Relaxed surfaces of Ga9N7O (P3m1)

Miller indices refer to the conventional cell with roughly a = 3.2 Å, c = 23.5 Å. A slab's termination, or an adsorbate's site, needn't be the most stable one. Unless it was free, the lattice is the bulk crystal's, which may come from another functional.

A (0001) slab (Ga9N7O), relaxed in r2SCAN with the first 9 atoms held:
17
Lattice="3.1898 0 0 -1.5949 2.7624 0 0 0 35.4017" pbc="T T F"
N 0 1.842 12.38
Ga 0 0 13.044
N 0 0 14.978
Ga 0 1.842 15.641
N 0 1.842 17.58
Ga 0 0 18.255
Ga 0 0 20.701
N 0 0 22.687
Ga 0 1.842 23.262
O 0 1.842 7.304
Ga 0 0 7.839
N 0 0 9.78
Ga 0 1.842 10.443
N 0 1.842 25.234
Ga 0 0 25.861
N 0 0 27.847
Ga 0 1.842 28.498
